Relaxed structures from a DFT study of these cases:
- tricarbonyl(trimethylenemethane)ruthenium adsorbed on a full inhibitor layer of 1,2,4-triazole (bound by triazole + NH2* → C2H2N3* + NH3; 3.4 per nm²) on amorphous Si3N4 with 4.3 NH2 and 4.3 NH per nm²
- the reaction Ru(tmm)(CO)3 → Ru(tmm)(CO)2* + CO (Ru(tmm)(CO)3 = tricarbonyl(trimethylenemethane)ruthenium) at a full inhibitor layer of 1,2,4-triazole (bound by triazole + NH2* → C2H2N3* + NH3; 3.4 per nm²) on amorphous Si3N4 with 4.3 NH2 and 4.3 NH per nm²
- the reaction [C2H2N3]* + Ru(tmm)(CO)3 → [C2H2N3]Ru(tmm)(CO)2* + CO (Ru(tmm)(CO)3 = tricarbonyl(trimethylenemethane)ruthenium) at a full inhibitor layer of 1,2,4-triazole (bound by triazole + NH2* → C2H2N3* + NH3; 3.4 per nm²) on amorphous Si3N4 with 4.3 NH2 and 4.3 NH per nm²
- the reaction N-H* + Ru(tmm)(CO)3 → N-Ru(CO)3(tmm·H)* (Ru(tmm)(CO)3 = tricarbonyl(trimethylenemethane)ruthenium) at a full inhibitor layer of 1,2,4-triazole (bound by triazole + NH2* → C2H2N3* + NH3; 3.4 per nm²) on amorphous Si3N4 with 4.3 NH2 and 4.3 NH per nm²
- tricarbonyl(trimethylenemethane)ruthenium adsorbed on a full inhibitor layer of 1,2,4-triazole (bound by triazole + NH2* → C2H2N3* + NH3; 3.4 per nm²), less one molecule per cell, on amorphous Si3N4 with 4.3 NH2 and 4.3 NH per nm²
- the reaction [C2H2N3]* + Ru(tmm)(CO)3 → [C2H2N3]Ru(tmm)(CO)2* + CO (Ru(tmm)(CO)3 = tricarbonyl(trimethylenemethane)ruthenium) at a full inhibitor layer of 1,2,4-triazole (bound by triazole + NH2* → C2H2N3* + NH3; 3.4 per nm²), less one molecule per cell, on amorphous Si3N4 with 4.3 NH2 and 4.3 NH per nm²
- the reaction N-H* + Ru(tmm)(CO)3 → N-Ru(CO)3(tmm·H)* (Ru(tmm)(CO)3 = tricarbonyl(trimethylenemethane)ruthenium) at a full inhibitor layer of 1,2,4-triazole (bound by triazole + NH2* → C2H2N3* + NH3; 3.4 per nm²), less one molecule per cell, on amorphous Si3N4 with 4.3 NH2 and 4.3 NH per nm²
- the reaction Ru(tmm)(CO)3 → Ru(tmm)(CO)2* + CO (Ru(tmm)(CO)3 = tricarbonyl(trimethylenemethane)ruthenium) at a full inhibitor layer of 1,2,4-triazole (bound by triazole + NH2* → C2H2N3* + NH3; 3.4 per nm²), less one molecule per cell, on amorphous Si3N4 with 4.3 NH2 and 4.3 NH per nm²

They can include metastable forms and reference structures, such as a clean host or a free molecule. Learned potentials proposed many of the starting structures, and made any amorphous part.

A slab (C15H34N54O3RuSi31), relaxed in r2SCAN+rVV10 with the first 39 atoms held:
138
Lattice="10.7284 0 0 0.5929 10.8538 0 0 0 30" pbc="T T F"
H 2.188 4.547 6
H 5.754 2.33 6.18
H 10.494 4.261 6.169
H 3.997 7.335 6.398
H 6.981 8.052 6.417
H 3.483 2.948 6.589
H 6.258 10.457 6.727
H 5.228 4.859 6.786
Si 1.007 4.577 6.898
H 1.956 8.568 7.009
H 10.335 1.802 7.178
N 3.734 6.919 7.282
Si 5.192 1.868 7.478
N 3.711 2.662 7.536
N 8.811 6.255 7.483
H 2.967 10.382 7.474
N 5.474 0.144 7.553
H 8.732 0.884 7.606
H 11.187 8.916 7.608
N 0.959 6.191 7.706
Si 7.428 7.49 7.714
N 8.138 0.096 7.828
Si 4.791 5.75 7.882
Si 2.231 7.385 7.867
N 10.335 8.554 8.019
N 1.193 3.546 8.275
Si 10.277 6.88 8.401
N 3.258 10.443 8.433
Si 10.619 2.415 8.501
N 6.178 6.616 8.522
Si 6.697 0.455 8.707
N 6.376 2.136 8.839
Si 2.889 3.427 8.774
Si 9.291 9.658 8.783
Si 8.696 4.95 8.914
N 7.897 8.588 8.904
N 9.094 3.269 8.985
N 3.942 4.813 9.137
N 2.371 7.853 9.543
Si 2.254 0.797 9.611
N 0.537 1.157 9.599
Si 3.468 9.263 9.638
Si 7.487 3.031 9.843
N 9.8 5.962 9.792
N 7.274 4.742 9.896
N 3.105 2.251 9.965
N 4.969 8.643 10.03
Si 6.629 8.922 10.03
Si 6.425 6.204 10.219
N 7.112 10.529 10.331
N 9.659 10.528 10.315
Si 3.937 5.095 10.821
N 3.395 10.562 10.802
Si 10.534 0.25 10.942
Si 1.944 7.091 11.114
N 7.05 7.597 11.08
N 2.303 5.351 11.244
N 5.014 6.294 11.254
N 7.733 2.454 11.481
Si 10.015 5.771 11.464
Si 8.439 10.317 11.496
Si 3.663 2.445 11.581
N 4.644 3.795 11.635
Si 4.671 7.949 11.638
N 0.964 9.665 11.656
N 10.492 4.121 11.834
N 11.097 7.06 11.774
N 4.723 1.24 12.156
Si 1.431 4.224 12.243
N 3.018 7.996 12.161
Si 4.334 10.695 12.247
N 10.453 1.359 12.341
Si 9.387 2.784 12.34
N 8.977 8.862 12.371
Si 6.418 1.676 12.485
N 2.186 2.682 12.458
N 8.689 6.026 12.519
Si 7.947 7.528 12.496
Si 10.658 8.567 12.538
H 4.971 4.065 12.571
N 5.259 9.282 12.604
N 7.348 0.329 12.879
Si 2.096 9.347 12.952
Si 1.29 1.408 13.203
H 8.556 5.305 13.228
N 2.923 10.838 13.319
H 5.524 9.189 13.577
H 7.774 10.558 13.662
N 8.939 3.349 13.879
N 1.592 4.967 13.856
H 3.635 5.588 13.875
N 0.867 8.748 13.99
N 6.134 2.447 14.093
N 7.126 7.638 14.084
N 5.7 3.719 14.329
H 9.679 3.82 14.404
C 2.738 5.374 14.436
H 6.467 5.645 14.436
H 8.277 2.875 14.471
N 0.665 4.786 14.837
C 6.608 6.642 14.83
H 3.082 7.955 14.831
N 1.137 1.918 14.905
N 7.204 8.76 14.875
H 6.244 0.71 15.34
C 6.001 1.756 15.252
N 2.389 2.158 15.43
H 4.025 9.373 15.353
O 8.549 0.194 15.455
C 5.373 3.709 15.613
C 9.839 10.15 15.581
N 2.607 5.473 15.742
C 3.518 8.468 15.689
H 9.916 1.908 15.768
C 0.243 2.027 15.914
C 1.319 5.104 15.936
O 9.186 6.307 15.908
C 9.877 7.213 15.885
C 6.73 8.338 16.034
H 2.316 10.812 16.015
H 5.001 4.591 16.114
N 6.347 7.039 16.06
H 4.231 7.775 16.125
Ru 10.99 8.777 16.121
N 5.546 2.518 16.226
C 2.143 2.388 16.701
C 2.486 8.819 16.714
C 1.926 10.122 16.746
H 0.847 5.062 16.905
H 6.648 8.999 16.886
N 0.83 2.321 17.053
H 2.942 2.612 17.391
H 2.346 6.822 17.434
C 1.972 7.827 17.544
H 1.626 10.566 17.687
C 10.256 8.984 17.83
H 1.551 8.09 18.506
O 9.753 9.137 18.846

A slab (C15H34N54O3RuSi31), relaxed in r2SCAN+rVV10 with the first 39 atoms held:
138
Lattice="10.7284 0 0 0.5929 10.8538 0 0 0 30" pbc="T T F"
H 2.188 4.547 6
H 5.754 2.33 6.18
H 10.494 4.261 6.169
H 3.997 7.335 6.398
H 6.981 8.052 6.417
H 3.483 2.948 6.589
H 6.258 10.457 6.727
H 5.228 4.859 6.786
Si 1.007 4.577 6.898
H 1.956 8.568 7.009
H 10.335 1.802 7.178
N 3.734 6.919 7.282
Si 5.192 1.868 7.478
N 3.711 2.662 7.536
N 8.811 6.255 7.483
H 2.967 10.382 7.474
N 5.474 0.144 7.553
H 8.732 0.884 7.606
H 11.187 8.916 7.608
N 0.959 6.191 7.706
Si 7.428 7.49 7.714
N 8.138 0.096 7.828
Si 4.791 5.75 7.882
Si 2.231 7.385 7.867
N 10.335 8.554 8.019
N 1.193 3.546 8.275
Si 10.277 6.88 8.401
N 3.258 10.443 8.433
Si 10.619 2.415 8.501
N 6.178 6.616 8.522
Si 6.697 0.455 8.707
N 6.376 2.136 8.839
Si 2.889 3.427 8.774
Si 9.291 9.658 8.783
Si 8.696 4.95 8.914
N 7.897 8.588 8.904
N 9.094 3.269 8.985
N 3.942 4.813 9.137
N 2.371 7.853 9.543
Si 2.266 0.798 9.613
N 0.55 1.154 9.57
Si 3.481 9.261 9.632
Si 7.488 3.029 9.841
N 9.802 5.958 9.788
N 7.273 4.74 9.892
N 3.084 2.266 9.994
N 4.981 8.642 10.025
Si 6.639 8.922 10.036
Si 6.424 6.2 10.221
N 7.109 10.533 10.335
N 9.654 10.561 10.296
Si 3.945 5.082 10.828
N 3.425 10.56 10.798
Si 10.534 0.277 10.902
Si 1.968 7.077 11.111
N 7.028 7.596 11.097
N 5.009 6.29 11.245
N 2.323 5.345 11.305
N 7.745 2.441 11.466
Si 10.022 5.759 11.455
Si 8.441 10.351 11.489
Si 3.67 2.455 11.61
N 4.668 3.79 11.626
Si 4.703 7.949 11.633
N 0.979 9.683 11.589
N 10.509 4.12 11.847
N 11.112 7.053 11.752
N 4.744 1.249 12.169
N 3.036 7.997 12.154
Si 4.375 10.695 12.246
N 10.481 1.363 12.292
Si 9.398 2.771 12.329
Si 1.436 4.236 12.317
N 8.985 8.864 12.278
Si 10.651 8.584 12.414
Si 6.443 1.689 12.5
N 8.688 6.023 12.493
Si 7.958 7.536 12.5
N 2.222 2.717 12.558
H 4.991 4.075 12.565
N 5.284 9.272 12.619
N 7.386 0.345 12.905
Si 2.137 9.376 12.851
Si 1.292 1.401 13.206
H 8.592 5.331 13.233
N 2.943 10.847 13.291
H 5.384 9.142 13.623
H 7.8 10.542 13.671
N 8.92 3.284 13.868
N 1.411 5.04 13.944
N 0.848 8.837 13.862
N 6.155 2.513 14.081
H 3.358 5.879 14.235
N 7.306 7.696 14.155
N 5.642 3.765 14.258
H 9.636 3.785 14.396
H 8.336 2.73 14.471
C 2.367 5.695 14.618
N 0.285 5.021 14.714
H 0.923 8.244 14.675
H 6.936 5.684 14.772
N 0.893 1.795 14.873
N 7.46 8.876 14.855
C 7.073 6.716 15.062
C 6.1 1.879 15.279
H 9.805 0.777 15.356
H 6.43 0.86 15.419
C 5.325 3.795 15.543
O 4.465 9.146 15.537
N 1.845 2.442 15.628
C 10.644 1.359 15.707
C 0.621 5.659 15.806
N 1.903 6.109 15.791
H 4.903 4.677 16.003
C 7.294 8.507 16.108
N 5.596 2.657 16.217
C 3.788 8.45 16.175
N 7.051 7.184 16.292
H 10.673 5.825 16.629
C 1.345 2.369 16.844
N 0.156 1.714 16.949
O 8.498 4.179 16.871
H 7.347 9.216 16.92
Ru 2.696 7.436 17.297
C 1.222 8.61 17.254
O 11.029 9.301 17.29
H 1.861 2.796 17.69
C 7.993 4.231 17.878
H 3.985 4.954 17.981
H 5.225 6.313 18.099
C 4.193 5.998 18.192
H 1.725 5.241 18.852
C 1.962 6.276 19.076
C 3.334 6.668 19.113
H 4.554 8.466 19.141
C 3.541 8.088 19.208
H 1.25 6.803 19.699
H 2.864 8.67 19.822

A slab (C14H34N54O2RuSi31), relaxed in r2SCAN+rVV10 with the first 39 atoms held:
136
Lattice="10.7284 0 0 0.5929 10.8538 0 0 0 30" pbc="T T F"
H 2.188 4.547 6
H 5.754 2.33 6.18
H 10.494 4.261 6.169
H 3.997 7.335 6.398
H 6.981 8.052 6.417
H 3.483 2.948 6.589
H 6.258 10.457 6.727
H 5.228 4.859 6.786
Si 1.007 4.577 6.898
H 1.956 8.568 7.009
H 10.335 1.802 7.178
N 3.734 6.919 7.282
Si 5.192 1.868 7.478
N 3.711 2.662 7.536
N 8.811 6.255 7.483
H 2.967 10.382 7.474
N 5.474 0.144 7.553
H 8.732 0.884 7.606
H 11.187 8.916 7.608
N 0.959 6.191 7.706
Si 7.428 7.49 7.714
N 8.138 0.096 7.828
Si 4.791 5.75 7.882
Si 2.231 7.385 7.867
N 10.335 8.554 8.019
N 1.193 3.546 8.275
Si 10.277 6.88 8.401
N 3.258 10.443 8.433
Si 10.619 2.415 8.501
N 6.178 6.616 8.522
Si 6.697 0.455 8.707
N 6.376 2.136 8.839
Si 2.889 3.427 8.774
Si 9.291 9.658 8.783
Si 8.696 4.95 8.914
N 7.897 8.588 8.904
N 9.094 3.269 8.985
N 3.942 4.813 9.137
N 2.371 7.853 9.543
Si 2.267 0.798 9.613
N 0.55 1.154 9.57
Si 3.481 9.262 9.632
Si 7.487 3.029 9.841
N 9.803 5.958 9.787
N 7.274 4.741 9.893
N 3.084 2.266 9.994
N 4.981 8.642 10.023
Si 6.638 8.923 10.036
Si 6.424 6.201 10.221
N 7.108 10.533 10.334
N 9.653 10.562 10.295
Si 3.945 5.082 10.829
N 3.426 10.561 10.797
Si 10.534 0.277 10.901
Si 1.969 7.077 11.112
N 7.028 7.597 11.096
N 5.009 6.291 11.244
N 2.323 5.345 11.307
N 7.745 2.442 11.465
Si 10.021 5.759 11.455
Si 8.441 10.352 11.488
Si 3.669 2.456 11.61
N 4.667 3.79 11.628
Si 4.704 7.949 11.633
N 0.98 9.683 11.587
N 10.508 4.121 11.847
N 11.112 7.053 11.751
N 4.743 1.25 12.17
N 3.037 7.997 12.153
Si 4.375 10.696 12.245
N 10.48 1.363 12.291
Si 9.397 2.771 12.328
Si 1.435 4.237 12.317
N 8.986 8.865 12.275
Si 10.652 8.584 12.413
Si 6.441 1.689 12.502
N 8.688 6.025 12.493
Si 7.958 7.539 12.499
N 2.221 2.717 12.559
H 4.984 4.073 12.571
N 5.284 9.273 12.617
Si 2.138 9.377 12.85
N 7.385 0.345 12.904
Si 1.293 1.401 13.205
H 8.59 5.333 13.233
N 2.943 10.847 13.289
H 5.39 9.144 13.62
H 7.801 10.542 13.67
N 8.921 3.282 13.871
N 1.406 5.038 13.947
N 0.848 8.838 13.86
N 6.164 2.513 14.081
N 7.301 7.701 14.15
N 5.635 3.758 14.261
H 3.345 5.892 14.25
H 9.647 3.78 14.388
H 8.357 2.711 14.477
C 2.355 5.697 14.628
N 0.278 5.007 14.714
H 0.922 8.247 14.675
H 6.906 5.692 14.758
N 0.89 1.79 14.871
N 7.458 8.879 14.852
C 7.05 6.722 15.053
H 9.805 0.758 15.345
C 6.169 1.895 15.29
H 6.53 0.887 15.432
O 4.439 9.126 15.52
N 1.835 2.439 15.632
C 5.371 3.8 15.559
C 10.639 1.345 15.7
C 0.604 5.643 15.81
N 1.882 6.103 15.801
H 4.951 4.681 16.024
C 7.278 8.509 16.103
N 5.69 2.678 16.236
C 3.763 8.439 16.169
N 7.022 7.188 16.283
H 10.652 5.799 16.633
C 1.33 2.36 16.845
N 0.143 1.699 16.944
H 7.33 9.217 16.917
Ru 2.673 7.436 17.301
C 1.193 8.604 17.259
O 10.995 9.288 17.297
H 1.839 2.789 17.695
H 3.948 4.954 17.979
H 5.203 6.3 18.095
C 4.168 5.995 18.193
H 1.7 5.251 18.875
C 1.943 6.286 19.088
C 3.318 6.672 19.116
H 4.547 8.463 19.121
C 3.532 8.092 19.199
H 1.237 6.822 19.71
H 2.864 8.683 19.814

A slab (C13H34N52O3RuSi31), relaxed in r2SCAN+rVV10 with the first 39 atoms held:
134
Lattice="10.7284 0 0 0.5929 10.8538 0 0 0 27.5" pbc="T T F"
H 2.188 4.547 6
H 5.754 2.33 6.18
H 10.494 4.261 6.169
H 3.997 7.335 6.398
H 6.981 8.052 6.417
H 3.483 2.948 6.589
H 6.258 10.457 6.727
H 5.228 4.859 6.786
Si 1.007 4.577 6.898
H 1.956 8.568 7.009
H 10.335 1.802 7.178
N 3.734 6.919 7.282
Si 5.192 1.868 7.478
N 3.711 2.662 7.536
N 8.811 6.255 7.483
H 2.967 10.382 7.474
N 5.474 0.144 7.553
H 8.732 0.884 7.605
H 11.187 8.916 7.608
N 0.959 6.191 7.706
Si 7.428 7.49 7.714
N 8.138 0.096 7.828
Si 4.791 5.75 7.882
Si 2.231 7.385 7.867
N 10.335 8.554 8.019
N 1.193 3.546 8.275
Si 10.277 6.88 8.401
N 3.258 10.443 8.433
Si 10.619 2.415 8.501
N 6.178 6.616 8.522
Si 6.697 0.455 8.707
N 6.376 2.136 8.839
Si 2.889 3.427 8.774
Si 9.291 9.658 8.783
Si 8.696 4.95 8.914
N 7.897 8.588 8.904
N 9.094 3.269 8.985
N 3.942 4.813 9.137
N 2.371 7.853 9.543
Si 2.26 0.796 9.614
N 0.538 1.137 9.56
Si 3.488 9.261 9.631
Si 7.501 3.023 9.841
N 9.798 5.959 9.789
N 7.272 4.736 9.889
N 3.064 2.268 10.006
N 4.982 8.63 10.02
Si 6.642 8.919 10.038
Si 6.426 6.194 10.212
N 7.099 10.532 10.342
N 9.641 10.525 10.317
Si 3.93 5.1 10.824
N 3.429 10.562 10.799
Si 10.527 0.26 10.896
Si 1.954 7.082 11.109
N 7.063 7.578 11.071
N 5.017 6.291 11.248
N 2.305 5.351 11.291
N 7.798 2.443 11.452
Si 10.022 5.756 11.452
Si 8.417 10.363 11.518
Si 3.66 2.454 11.626
N 4.63 3.799 11.601
Si 4.693 7.946 11.632
N 0.97 9.676 11.605
N 10.511 4.124 11.849
N 11.096 7.064 11.75
N 3.032 7.995 12.149
N 4.741 1.272 12.235
Si 4.385 10.708 12.245
N 10.497 1.351 12.274
Si 9.422 2.759 12.313
Si 1.433 4.25 12.336
Si 10.636 8.584 12.439
N 8.954 8.88 12.372
H 5.133 3.983 12.47
N 8.686 6.006 12.504
Si 7.95 7.518 12.492
Si 6.456 1.779 12.556
N 2.216 2.72 12.596
N 5.281 9.279 12.589
N 7.38 0.392 12.917
Si 2.138 9.365 12.852
Si 1.293 1.383 13.203
N 2.952 10.833 13.299
H 8.819 5.526 13.39
H 5.615 9.214 13.547
H 7.824 10.661 13.734
N 6.197 2.952 13.777
N 9.016 3.157 13.929
N 1.427 5.076 13.931
N 0.858 8.822 13.877
N 7.064 7.503 14.041
H 7.046 3.367 14.148
H 6.26 5.522 14.137
H 3.463 5.645 14.246
H 9.684 3.776 14.392
H 8.772 2.392 14.545
H 5.526 2.745 14.505
C 2.449 5.624 14.619
C 6.345 6.499 14.595
H 0.958 8.175 14.647
N 0.291 5.23 14.677
N 0.817 1.672 14.882
N 6.988 8.589 14.875
H 9.872 0.38 15.199
C 10.563 1.099 15.616
N 1.55 2.487 15.703
N 5.809 6.867 15.742
C 0.719 5.856 15.759
N 2.046 6.131 15.77
C 6.231 8.151 15.867
O 7.161 0.617 16.088
H 4.079 2.989 16.23
H 4.676 4.734 16.385
O 8.42 5.071 16.49
H 10.775 6.122 16.559
C 6.926 1.544 16.724
H 5.98 8.781 16.707
C 4.607 3.74 16.81
N 10.593 1.522 16.864
C 0.933 2.366 16.862
C 7.712 4.302 16.962
H 1.265 2.908 17.735
Ru 6.523 3.067 17.796
H 4.158 1.504 18.189
C 4.566 3.632 18.234
H 5.423 5.597 18.509
C 4.638 2.299 18.747
C 5.347 4.603 18.932
C 7.726 2.594 19.214
H 4.719 2.151 19.817
H 5.451 4.52 20.007
O 8.423 2.318 20.075

A slab (C13H34N52O3RuSi31), relaxed in r2SCAN+rVV10 with the first 39 atoms held:
134
Lattice="10.7284 0 0 0.5929 10.8538 0 0 0 27.5" pbc="T T F"
H 2.188 4.547 6
H 5.754 2.33 6.18
H 10.494 4.261 6.169
H 3.997 7.335 6.398
H 6.981 8.052 6.417
H 3.483 2.948 6.589
H 6.258 10.457 6.727
H 5.228 4.859 6.786
Si 1.007 4.577 6.898
H 1.956 8.568 7.009
H 10.335 1.802 7.178
N 3.734 6.919 7.282
Si 5.192 1.868 7.478
N 3.711 2.662 7.536
N 8.811 6.255 7.483
H 2.967 10.382 7.474
N 5.474 0.144 7.553
H 8.732 0.884 7.605
H 11.187 8.916 7.608
N 0.959 6.191 7.706
Si 7.428 7.49 7.714
N 8.138 0.096 7.828
Si 4.791 5.75 7.882
Si 2.231 7.385 7.867
N 10.335 8.554 8.019
N 1.193 3.546 8.275
Si 10.277 6.88 8.401
N 3.258 10.443 8.433
Si 10.619 2.415 8.501
N 6.178 6.616 8.522
Si 6.697 0.455 8.707
N 6.376 2.136 8.839
Si 2.889 3.427 8.774
Si 9.291 9.658 8.783
Si 8.696 4.95 8.914
N 7.897 8.588 8.904
N 9.094 3.269 8.985
N 3.942 4.813 9.137
N 2.371 7.853 9.543
Si 2.263 0.797 9.613
N 0.542 1.141 9.562
Si 3.487 9.261 9.631
Si 7.5 3.023 9.843
N 9.799 5.959 9.789
N 7.272 4.736 9.889
N 3.071 2.267 10.002
N 4.982 8.631 10.021
Si 6.641 8.92 10.037
Si 6.424 6.194 10.213
N 7.101 10.532 10.341
N 9.644 10.534 10.312
Si 3.93 5.099 10.825
N 3.431 10.562 10.799
Si 10.529 0.263 10.895
Si 1.955 7.082 11.109
N 7.056 7.58 11.075
N 2.306 5.351 11.295
N 5.016 6.291 11.25
N 7.796 2.441 11.454
Si 10.022 5.755 11.452
Si 8.422 10.364 11.512
Si 3.666 2.454 11.622
N 4.638 3.799 11.6
Si 4.694 7.946 11.632
N 0.972 9.676 11.597
N 11.097 7.062 11.751
N 10.507 4.123 11.854
N 3.032 7.996 12.148
N 4.744 1.269 12.227
Si 4.387 10.708 12.245
N 10.499 1.35 12.279
Si 9.417 2.756 12.314
Si 1.432 4.249 12.337
N 8.96 8.877 12.349
Si 10.639 8.586 12.432
H 5.132 3.993 12.47
N 8.683 6.008 12.501
Si 7.952 7.522 12.489
Si 6.459 1.77 12.56
N 2.219 2.722 12.581
N 5.281 9.277 12.595
Si 2.138 9.369 12.848
N 7.388 0.386 12.916
Si 1.299 1.389 13.197
N 2.951 10.835 13.295
H 8.784 5.493 13.369
H 5.605 9.208 13.554
H 7.826 10.643 13.726
N 6.17 2.903 13.806
N 9.002 3.15 13.929
N 1.413 5.076 13.934
N 0.855 8.83 13.872
N 7.124 7.555 14.074
H 3.417 5.761 14.197
H 6.976 3.321 14.256
H 5.403 2.72 14.437
H 9.688 3.748 14.394
H 6.437 5.551 14.384
H 8.744 2.382 14.536
C 2.415 5.695 14.591
H 0.958 8.189 14.647
N 0.286 5.175 14.706
C 6.552 6.552 14.781
N 0.874 1.708 14.883
N 7.113 8.682 14.858
H 9.923 0.452 15.302
C 10.671 1.134 15.679
N 1.706 2.467 15.665
N 2.008 6.199 15.741
C 0.702 5.844 15.766
N 6.178 6.958 15.979
C 6.54 8.265 15.974
O 4.551 4.19 16.221
O 7.41 0.622 16.292
H 8.169 5.204 16.634
H 10.763 6.082 16.582
H 9.291 3.74 16.75
H 6.383 8.93 16.809
N 0.099 1.505 16.934
C 7.166 1.535 16.946
C 1.19 2.317 16.868
C 5.391 3.781 16.882
C 8.492 4.329 17.184
H 1.612 2.816 17.728
Ru 6.798 3.093 17.978
C 8.352 4.325 18.609
H 6.825 5.868 18.568
H 9.437 2.454 18.814
C 7.19 4.997 19.099
C 8.66 3.079 19.237
C 5.659 2.269 19.276
O 4.996 1.782 20.071
H 6.959 4.937 20.155
H 8.459 2.97 20.295

A slab (C13H34N52O3RuSi31), relaxed in r2SCAN+rVV10 with the first 39 atoms held:
134
Lattice="10.7284 0 0 0.5929 10.8538 0 0 0 27.5" pbc="T T F"
H 2.188 4.547 6
H 5.754 2.33 6.18
H 10.494 4.261 6.169
H 3.997 7.335 6.398
H 6.981 8.052 6.417
H 3.483 2.948 6.589
H 6.258 10.457 6.727
H 5.228 4.859 6.786
Si 1.007 4.577 6.898
H 1.956 8.568 7.009
H 10.335 1.802 7.178
N 3.734 6.919 7.282
Si 5.192 1.868 7.478
N 3.711 2.662 7.536
N 8.811 6.255 7.483
H 2.967 10.382 7.474
N 5.474 0.144 7.553
H 8.732 0.884 7.605
H 11.187 8.916 7.608
N 0.959 6.191 7.706
Si 7.428 7.49 7.714
N 8.138 0.096 7.828
Si 4.791 5.75 7.882
Si 2.231 7.385 7.867
N 10.335 8.554 8.019
N 1.193 3.546 8.275
Si 10.277 6.88 8.401
N 3.258 10.443 8.433
Si 10.619 2.415 8.501
N 6.178 6.616 8.522
Si 6.697 0.455 8.707
N 6.376 2.136 8.839
Si 2.889 3.427 8.774
Si 9.291 9.658 8.783
Si 8.696 4.95 8.914
N 7.897 8.588 8.904
N 9.094 3.269 8.985
N 3.942 4.813 9.137
N 2.371 7.853 9.543
Si 2.26 0.797 9.614
N 0.539 1.138 9.561
Si 3.487 9.261 9.631
Si 7.501 3.023 9.842
N 9.798 5.959 9.789
N 7.272 4.736 9.889
N 3.066 2.267 10.005
N 4.982 8.631 10.021
Si 6.642 8.919 10.038
Si 6.425 6.194 10.213
N 7.1 10.532 10.342
N 9.642 10.528 10.316
Si 3.93 5.1 10.824
N 3.43 10.563 10.8
Si 10.527 0.261 10.896
Si 1.954 7.081 11.108
N 7.062 7.578 11.072
N 5.017 6.291 11.249
N 2.305 5.35 11.289
N 7.798 2.443 11.453
Si 10.022 5.756 11.452
Si 8.418 10.364 11.517
Si 3.661 2.453 11.625
N 4.63 3.799 11.601
Si 4.693 7.946 11.632
N 0.97 9.677 11.604
N 10.511 4.124 11.85
N 11.097 7.063 11.751
N 3.032 7.994 12.149
N 4.742 1.271 12.234
Si 4.385 10.708 12.246
N 10.497 1.35 12.276
Si 9.421 2.759 12.313
Si 1.434 4.248 12.333
Si 10.637 8.585 12.438
N 8.956 8.88 12.366
H 5.133 3.983 12.47
N 8.687 6.006 12.505
Si 7.952 7.519 12.491
Si 6.456 1.778 12.556
N 2.216 2.718 12.591
N 5.281 9.278 12.591
N 7.381 0.391 12.917
Si 2.138 9.365 12.851
Si 1.293 1.383 13.202
N 2.952 10.833 13.299
H 8.807 5.517 13.386
H 5.604 9.211 13.551
H 7.821 10.655 13.731
N 6.194 2.95 13.778
N 9.013 3.161 13.928
N 1.435 5.072 13.929
N 0.858 8.823 13.876
N 7.078 7.52 14.048
H 7.038 3.372 14.153
H 6.262 5.546 14.186
H 3.465 5.674 14.21
H 9.689 3.771 14.394
H 8.759 2.398 14.542
H 5.52 2.741 14.502
C 2.459 5.635 14.602
C 6.366 6.528 14.631
H 0.957 8.176 14.647
N 0.308 5.207 14.692
N 0.824 1.677 14.882
N 7.028 8.617 14.87
H 9.851 0.425 15.211
C 10.567 1.121 15.625
N 1.591 2.464 15.701
C 0.743 5.839 15.768
N 2.066 6.134 15.759
N 5.858 6.914 15.785
C 6.292 8.196 15.884
O 7.146 0.627 16.105
H 4.087 3.038 16.22
H 4.707 4.774 16.38
O 8.453 5.054 16.511
H 10.808 6.095 16.579
C 6.915 1.554 16.742
H 6.066 8.839 16.721
C 4.621 3.78 16.803
N 10.625 1.53 16.876
C 0.987 2.346 16.867
C 7.733 4.297 16.983
H 1.345 2.869 17.741
Ru 6.518 3.081 17.809
H 4.127 1.553 18.181
C 4.564 3.675 18.228
H 5.45 5.627 18.51
C 4.614 2.342 18.742
C 5.353 4.635 18.933
C 7.694 2.595 19.245
H 4.68 2.195 19.814
H 5.444 4.55 20.008
O 8.368 2.317 20.124
